Relaxed structures: P-4m2 AlInAs2(100) [zincblende (110)] on I4/mmm Bi2O2Te(103)

3 cells of AlInAs2(100) on 2 of Bi2O2Te(103), with [010] along [010]; the film is strained by −1.5% and −3.9% in the plane and +1.8% along its normal. The learned potential PET-MAD placed the film on the substrate, for up to three pairs of terminations. DFT then relaxed up to 6 Å on each side of the interface, with the rest of the substrate held and the rest of the film rigid, and the same atoms of each slab alone.

The interface (18 Al, 36 As, 32 Bi, 18 In, 32 O and 16 Te atoms), relaxed in r2SCAN+rVV10:
152
Lattice="3.9797 0 0 0 17.4279 0 0 0 60.48" pbc="T T F"
O 1.978 6.606 6.688
O 3.967 15.32 6.688
Bi 1.98 4.42 7.205
Bi 3.97 13.134 7.205
Te 3.973 1.726 7.309
Te 1.983 10.44 7.309
Bi 3.947 7.449 7.462
Bi 1.957 16.163 7.462
O 3.97 5.284 7.991
O 1.98 13.998 7.991
O 1.986 4.036 9.404
O 3.976 12.75 9.404
Bi 1.992 1.733 9.849
Bi 0.002 10.447 9.849
Te 1.998 7.667 10.09
Te 0.008 16.381 10.09
Bi 3.977 4.835 10.343
Bi 1.987 13.549 10.343
O 0.002 2.665 10.852
O 1.991 11.379 10.852
O 1.99 1.242 12.272
O 0 9.956 12.272
Bi 0 7.698 12.88
Bi 1.99 16.412 12.88
Te 1.99 4.917 12.997
Te 0 13.631 12.997
Bi 0 2.137 13.114
Bi 1.99 10.851 13.114
O 1.99 8.593 13.722
O 0 17.307 13.722
O 0 7.23 15.172
O 1.99 15.944 15.172
Bi 0 4.971 15.779
Bi 1.99 13.685 15.779
Te 1.99 2.191 15.896
Te 0 10.905 15.896
Bi 1.99 8.125 16.013
Bi 0 16.839 16.013
O 1.99 5.867 16.621
O 0 14.581 16.621
O 0 4.503 18.071
O 1.99 13.217 18.071
Bi 0 2.245 18.678
Bi 1.99 10.959 18.678
Te 0 8.179 18.796
Te 1.99 16.893 18.796
Bi 1.99 5.399 18.913
Bi 0 14.113 18.913
O 1.99 3.14 19.52
O 0 11.854 19.52
O 0 1.777 20.97
O 1.99 10.491 20.97
Bi 1.99 8.233 21.578
Bi 0 16.947 21.578
Te 0 5.453 21.695
Te 1.99 14.167 21.695
Bi 1.99 2.672 21.812
Bi 0 11.386 21.812
O 1.99 0.414 22.42
O 0 9.128 22.42
O 0.02 16.382 23.798
O 1.973 7.87 23.886
Bi 3.942 14.205 24.4
Te 1.962 11.406 24.587
Bi 1.937 5.601 24.667
Bi 0.003 8.748 24.652
Te 0.229 2.858 24.776
Bi 1.934 17.322 24.762
O 1.957 15.054 25.294
O 3.971 6.554 25.382
O 3.899 13.861 26.774
O 2.033 5.01 26.901
Te 0.071 17.406 27.199
Bi 1.948 2.785 27.352
Bi 3.818 11.708 27.506
Bi 1.918 14.741 27.503
Bi 3.688 6.202 27.878
Te 1.823 8.596 28.011
O 1.847 12.6 28.019
O 0.442 3.254 28.783
As 3.54 11.111 30.315
As 2.915 17.091 30.252
Al 0.647 3.921 30.394
As 2.671 5.341 30.416
Al 1.544 9.72 30.502
Al 0.939 16.026 31.088
In 3.181 12.58 32.449
In 2.897 1.006 32.535
As 0.911 2.649 32.517
In 3.123 6.779 32.523
As 1.155 8.423 32.555
As 1.164 14.214 32.647
Al 1.043 3.891 34.644
As 3.046 5.279 34.649
Al 1.087 9.711 34.65
As 3.074 11.106 34.616
Al 1.101 15.531 34.714
As 3.082 16.915 34.655
In 3.065 0.986 36.765
As 1.076 2.627 36.767
In 3.065 6.795 36.765
As 1.076 8.436 36.767
In 3.065 12.604 36.765
As 1.076 14.246 36.767
Al 1.078 3.895 38.873
As 3.068 5.27 38.873
Al 1.078 9.704 38.873
As 3.068 11.079 38.873
Al 1.078 15.513 38.873
As 3.068 16.889 38.873
In 3.065 0.986 40.979
As 1.076 2.627 40.98
In 3.065 6.795 40.979
As 1.076 8.436 40.98
In 3.065 12.604 40.979
As 1.076 14.246 40.98
Al 1.078 3.895 43.087
As 3.068 5.27 43.086
Al 1.078 9.704 43.087
As 3.068 11.079 43.086
Al 1.078 15.513 43.087
As 3.068 16.889 43.086
In 3.065 0.986 45.192
As 1.076 2.627 45.194
In 3.065 6.795 45.192
As 1.076 8.436 45.194
In 3.065 12.604 45.192
As 1.076 14.246 45.194
Al 1.078 3.895 47.3
As 3.068 5.27 47.299
Al 1.078 9.704 47.3
As 3.068 11.079 47.299
Al 1.078 15.513 47.3
As 3.068 16.889 47.299
In 3.069 1.006 49.372
As 1.08 2.657 49.423
In 3.069 6.816 49.372
As 1.08 8.466 49.423
In 3.069 12.625 49.372
As 1.08 14.275 49.423
As 3.072 5.28 51.489
As 3.072 11.089 51.489
As 3.072 16.898 51.489
Al 1.083 3.895 51.584
Al 1.083 9.704 51.584
Al 1.083 15.514 51.584
In 3.065 1.434 53.137
In 3.065 7.243 53.137
In 3.065 13.053 53.137
As 1.077 2.87 53.819
As 1.077 8.679 53.819
As 1.077 14.489 53.819

The strained slab of P-4m2 AlInAs2(100) [zincblende (110)] alone (18 Al, 36 As and 18 In atoms), relaxed in r2SCAN+rVV10:
72
Lattice="3.9797 0 0 0 17.4279 0 0 0 38.4" pbc="T T F"
As 3.055 5.436 7.334
As 3.055 11.245 7.335
As 3.056 17.054 7.334
Al 1.066 4.326 8.142
Al 1.065 10.135 8.142
Al 1.066 15.944 8.142
In 3.058 0.958 9.625
In 3.057 6.767 9.626
In 3.057 12.577 9.626
As 1.068 2.607 9.846
As 1.067 8.416 9.846
As 1.067 14.225 9.846
As 3.056 5.322 11.84
As 3.056 11.132 11.84
As 3.057 16.941 11.84
Al 1.066 3.925 11.923
Al 1.067 9.735 11.923
Al 1.067 15.544 11.923
In 3.055 0.995 13.994
As 1.066 2.636 13.996
In 3.055 6.804 13.994
As 1.066 8.446 13.996
In 3.055 12.614 13.994
As 1.066 14.255 13.996
Al 1.067 3.904 16.102
As 3.058 5.279 16.101
Al 1.067 9.713 16.102
As 3.058 11.089 16.101
Al 1.067 15.523 16.102
As 3.058 16.898 16.101
In 3.055 0.995 18.207
As 1.066 2.636 18.209
In 3.055 6.804 18.207
As 1.066 8.446 18.209
In 3.055 12.614 18.207
As 1.066 14.255 18.209
Al 1.067 3.904 20.315
As 3.058 5.279 20.314
Al 1.067 9.713 20.315
As 3.058 11.089 20.314
Al 1.067 15.523 20.315
As 3.058 16.898 20.314
In 3.055 0.995 22.421
As 1.066 2.636 22.422
In 3.055 6.804 22.421
As 1.066 8.446 22.422
In 3.055 12.614 22.421
As 1.066 14.255 22.422
Al 1.067 3.904 24.529
As 3.058 5.279 24.528
Al 1.067 9.713 24.529
As 3.058 11.089 24.528
Al 1.067 15.523 24.529
As 3.058 16.898 24.528
In 3.059 1.016 26.601
In 3.059 6.825 26.601
In 3.059 12.634 26.601
As 1.07 2.666 26.652
As 1.07 8.475 26.652
As 1.07 14.284 26.652
As 3.062 5.289 28.718
As 3.062 11.098 28.718
As 3.062 16.908 28.718
Al 1.072 3.905 28.812
Al 1.072 9.714 28.812
Al 1.072 15.523 28.812
In 3.055 1.443 30.366
In 3.055 7.253 30.366
In 3.055 13.062 30.366
As 1.067 2.879 31.047
As 1.067 8.688 31.047
As 1.067 14.498 31.047

The interface (18 Al, 36 As, 32 Bi, 18 In, 32 O and 16 Te atoms), relaxed in r2SCAN+rVV10:
152
Lattice="3.9797 0 0 0 17.4279 0 0 0 60.48" pbc="T T F"
O 1.978 6.606 6.588
O 3.967 15.32 6.588
Bi 1.98 4.42 7.105
Bi 3.97 13.134 7.105
Te 3.973 1.726 7.208
Te 1.983 10.44 7.208
Bi 3.947 7.449 7.362
Bi 1.957 16.163 7.362
O 3.97 5.284 7.891
O 1.98 13.998 7.891
O 1.986 4.036 9.304
O 3.976 12.75 9.304
Bi 1.992 1.733 9.749
Bi 0.002 10.447 9.749
Te 1.998 7.667 9.99
Te 0.008 16.381 9.99
Bi 3.977 4.835 10.243
Bi 1.987 13.549 10.243
O 0.002 2.665 10.752
O 1.991 11.379 10.752
O 1.99 1.242 12.172
O 0 9.956 12.172
Bi 0 7.698 12.78
Bi 1.99 16.412 12.78
Te 1.99 4.917 12.897
Te 0 13.631 12.897
Bi 0 2.137 13.014
Bi 1.99 10.851 13.014
O 1.99 8.593 13.622
O 0 17.307 13.622
O 0 7.23 15.071
O 1.99 15.944 15.071
Bi 0 4.971 15.679
Bi 1.99 13.685 15.679
Te 1.99 2.191 15.796
Te 0 10.905 15.796
Bi 1.99 8.125 15.913
Bi 0 16.839 15.913
O 1.99 5.867 16.521
O 0 14.581 16.521
O 0 4.503 17.971
O 1.99 13.217 17.971
Bi 0 2.245 18.578
Bi 1.99 10.959 18.578
Te 0 8.179 18.695
Te 1.99 16.893 18.695
Bi 1.99 5.399 18.813
Bi 0 14.113 18.813
O 1.99 3.14 19.42
O 0 11.854 19.42
O 0 1.777 20.87
O 1.99 10.491 20.87
Bi 1.99 8.233 21.477
Bi 0 16.947 21.477
Te 0 5.453 21.595
Te 1.99 14.167 21.595
Bi 1.99 2.672 21.712
Bi 0 11.386 21.712
O 1.99 0.414 22.319
O 0 9.128 22.319
O 1.99 7.838 23.784
O 0 16.539 23.783
Te 0 2.623 24.366
Bi 1.991 5.611 24.377
Bi 0.001 14.292 24.419
Bi 1.99 0.146 24.512
Bi 0 8.769 24.564
Te 1.988 11.412 24.622
O 0.001 6.469 25.105
O 1.991 15.182 25.198
O 1.992 5.264 26.619
O 0 14.027 26.656
Bi 1.991 2.784 27.41
Bi 0.002 5.909 27.436
Bi 1.99 14.837 27.39
O 0.001 3.815 27.709
Bi 0.011 11.513 27.734
Te 1.993 9.062 27.838
Te 0.002 0.095 27.976
O 1.988 12.837 28.353
In 1.992 2.334 30.293
As 3.978 6.008 30.428
In 1.988 7.667 30.407
As 0.002 0.62 30.57
As 0.001 11.482 30.556
In 1.991 13.04 30.563
As 1.99 14.988 32.311
Al 0 16.392 32.403
As 1.989 3.505 32.602
Al 3.979 4.884 32.58
As 1.989 9.102 32.592
Al 3.979 10.426 32.73
As 0 0.181 34.576
In 1.99 1.854 34.604
In 1.989 13.548 34.551
As 0 6.041 34.716
In 1.99 7.628 34.689
As 3.979 11.898 34.672
As 1.99 3.374 36.742
Al 0 4.75 36.743
As 1.99 9.183 36.742
Al 0 10.559 36.743
As 1.99 14.993 36.742
Al 0 16.368 36.743
As 3.978 0.208 38.85
In 1.987 1.849 38.848
As 3.978 6.017 38.85
In 1.987 7.659 38.848
As 3.978 11.827 38.85
In 1.987 13.468 38.848
As 1.99 3.374 40.955
Al 0 4.75 40.956
As 1.99 9.183 40.955
Al 0 10.559 40.956
As 1.99 14.993 40.955
Al 0 16.368 40.956
As 3.978 0.208 43.063
In 1.987 1.849 43.061
As 3.978 6.017 43.063
In 1.987 7.659 43.061
As 3.978 11.827 43.063
In 1.987 13.468 43.061
As 1.99 3.374 45.169
Al 0 4.75 45.17
As 1.99 9.183 45.169
Al 0 10.559 45.17
As 1.99 14.993 45.169
Al 0 16.368 45.17
As 3.978 0.208 47.276
In 1.987 1.849 47.275
As 3.978 6.017 47.276
In 1.987 7.659 47.275
As 3.978 11.827 47.276
In 1.987 13.468 47.275
Al 0 4.726 49.348
Al 0 10.535 49.348
Al 0 16.344 49.348
As 1.99 3.336 49.418
As 1.99 9.146 49.418
As 1.99 14.955 49.418
As 0.003 0.231 51.416
As 0.003 6.04 51.416
As 0.003 11.85 51.416
In 1.994 1.883 51.633
In 1.994 7.692 51.633
In 1.994 13.502 51.633
Al 3.975 4.331 53.124
Al 3.975 10.14 53.124
Al 3.975 15.949 53.124
As 1.987 3.224 53.919
As 1.987 9.034 53.919
As 1.987 14.843 53.919

The strained slab of P-4m2 AlInAs2(100) [zincblende (110)] alone (18 Al, 36 As and 18 In atoms), relaxed in r2SCAN+rVV10:
72
Lattice="3.9797 0 0 0 17.4279 0 0 0 38.4" pbc="T T F"
As 3.973 0.004 7.353
As 3.972 5.814 7.354
As 3.972 11.624 7.353
In 1.983 1.438 8.032
In 1.982 7.248 8.032
In 1.982 13.058 8.032
Al 3.974 4.789 9.588
Al 3.974 10.599 9.588
Al 3.974 16.408 9.588
As 1.983 3.404 9.677
As 1.984 9.213 9.677
As 1.984 15.023 9.677
As 3.978 0.217 11.75
In 1.988 1.868 11.794
As 3.977 6.026 11.751
In 1.988 7.678 11.794
As 3.978 11.835 11.75
In 1.988 13.487 11.794
As 1.984 3.409 13.87
Al 3.974 4.784 13.871
As 1.984 9.218 13.87
Al 3.974 10.594 13.871
As 1.984 15.027 13.87
Al 3.974 16.403 13.871
As 3.972 0.243 15.978
In 1.981 1.884 15.976
As 3.972 6.052 15.978
In 1.981 7.693 15.976
As 3.972 11.861 15.978
In 1.981 13.503 15.976
As 1.984 3.409 18.084
Al 3.974 4.784 18.084
As 1.984 9.218 18.084
Al 3.974 10.594 18.084
As 1.984 15.027 18.084
Al 3.974 16.403 18.084
As 3.972 0.243 20.191
In 1.981 1.884 20.19
As 3.972 6.052 20.191
In 1.981 7.693 20.19
As 3.972 11.861 20.191
In 1.981 13.503 20.19
As 1.984 3.409 22.297
Al 3.974 4.784 22.298
As 1.984 9.218 22.297
Al 3.974 10.594 22.298
As 1.984 15.027 22.297
Al 3.974 16.403 22.298
As 3.972 0.243 24.405
In 1.981 1.884 24.403
As 3.972 6.052 24.405
In 1.981 7.693 24.403
As 3.972 11.861 24.405
In 1.981 13.503 24.403
As 1.984 3.371 26.547
Al 3.974 4.761 26.476
As 1.984 9.18 26.547
Al 3.974 10.57 26.476
As 1.984 14.99 26.547
Al 3.974 16.379 26.476
As 3.977 0.266 28.544
As 3.977 6.075 28.544
As 3.977 11.884 28.544
In 1.988 1.918 28.761
In 1.988 7.727 28.761
In 1.988 13.536 28.761
Al 3.969 4.365 30.253
Al 3.969 10.175 30.253
Al 3.969 15.984 30.253
As 1.981 3.259 31.047
As 1.981 9.068 31.047
As 1.981 14.878 31.047
